Relaxed structures: F-43m SiC(110) on F-43m InAs(110)

2 cells of SiC(110) on 1 of InAs(110), with [001] along [1-10]; the film is strained by −1.1% and −1.1% in the plane and +0.4% along its normal. The learned potential PET-MAD placed the film on the substrate, for up to three pairs of terminations. DFT then relaxed up to 6 Å on each side of the interface, with the rest of the substrate held and the rest of the film rigid, and the same atoms of each slab alone.

The interface (11 As, 24 C, 11 In and 24 Si atoms), relaxed in r2SCAN+rVV10:
70
Lattice="4.3047 0 0 0 6.0877 0 0 0 56" pbc="T T F"
As 2.158 1.722 7.6
In 0.003 0.433 8.333
In 2.162 3.034 9.912
As 0.009 4.554 10.034
As 2.156 1.553 12.127
In 0.003 0.021 12.186
In 2.152 3.044 14.303
As 0 4.566 14.303
In 0 0 16.456
As 2.152 1.522 16.456
In 2.152 3.044 18.608
As 0 4.566 18.608
In 0 0 20.76
As 2.152 1.522 20.76
In 2.152 3.044 22.913
As 0 4.566 22.913
In 4.295 0.007 25.058
As 2.142 1.514 25.052
In 2.134 3.081 27.162
As 4.284 4.536 27.181
As 2.115 1.456 29.181
In 4.22 0.001 29.265
Si 1.431 1.641 31.445
C 0.398 3.122 31.446
C 0.453 0.056 31.454
Si 1.293 4.593 31.724
Si 3.651 3.103 32.949
Si 3.637 0.075 32.963
C 2.573 1.589 32.951
C 2.586 4.632 33.009
C 0.409 0.067 34.522
Si 1.495 1.589 34.516
C 0.403 3.104 34.534
Si 1.482 4.626 34.559
Si 3.647 0.069 36.071
C 2.561 1.585 36.068
Si 3.647 3.102 36.073
C 2.568 4.63 36.08
C 0.409 0.063 37.618
Si 1.492 1.585 37.619
C 0.409 3.107 37.618
Si 1.492 4.629 37.619
Si 3.645 0.063 39.164
C 2.562 1.585 39.163
Si 3.645 3.107 39.164
C 2.562 4.629 39.163
C 0.409 0.063 40.709
Si 1.492 1.585 40.709
C 0.409 3.107 40.709
Si 1.492 4.629 40.709
Si 3.645 0.063 42.254
C 2.562 1.585 42.253
Si 3.645 3.107 42.254
C 2.562 4.629 42.253
C 0.413 0.062 43.792
Si 1.496 1.584 43.798
C 0.413 3.106 43.792
Si 1.496 4.628 43.798
Si 3.642 0.064 45.316
C 2.558 1.586 45.345
Si 3.642 3.107 45.316
C 2.558 4.63 45.345
C 0.435 0.063 46.888
Si 1.495 1.584 46.929
C 0.435 3.107 46.888
Si 1.495 4.628 46.929
Si 3.423 0.063 48.177
Si 3.423 3.107 48.177
C 2.59 1.583 48.423
C 2.59 4.627 48.423

The strained slab of F-43m SiC(110) alone (24 C and 24 Si atoms), relaxed in r2SCAN+rVV10:
48
Lattice="4.3047 0 0 0 6.0877 0 0 0 30.24" pbc="T T F"
C 0.419 0.061 6.618
C 0.419 3.105 6.618
Si 1.279 1.583 6.857
Si 1.279 4.627 6.857
Si 3.639 0.061 8.115
Si 3.639 3.105 8.115
C 2.576 1.583 8.159
C 2.576 4.627 8.159
C 0.391 0.062 9.709
Si 1.476 1.584 9.727
C 0.392 3.106 9.709
Si 1.476 4.628 9.727
Si 3.638 0.062 11.254
C 2.556 1.584 11.259
Si 3.639 3.106 11.254
C 2.555 4.628 11.259
C 0.4 0.062 12.802
Si 1.482 1.584 12.802
C 0.4 3.106 12.802
Si 1.482 4.628 12.802
Si 3.635 0.062 14.347
C 2.552 1.584 14.347
Si 3.635 3.106 14.347
C 2.552 4.628 14.347
C 0.4 0.062 15.892
Si 1.482 1.584 15.892
C 0.4 3.106 15.892
Si 1.482 4.628 15.892
Si 3.635 0.062 17.437
C 2.552 1.584 17.437
Si 3.635 3.106 17.437
C 2.552 4.628 17.437
C 0.404 0.061 18.975
Si 1.486 1.583 18.982
C 0.404 3.105 18.975
Si 1.486 4.627 18.982
Si 3.632 0.062 20.5
C 2.549 1.585 20.529
Si 3.632 3.106 20.5
C 2.549 4.629 20.529
C 0.425 0.062 22.072
Si 1.485 1.583 22.113
C 0.425 3.106 22.072
Si 1.485 4.627 22.113
Si 3.413 0.062 23.36
Si 3.413 3.106 23.36
C 2.58 1.582 23.607
C 2.58 4.626 23.607
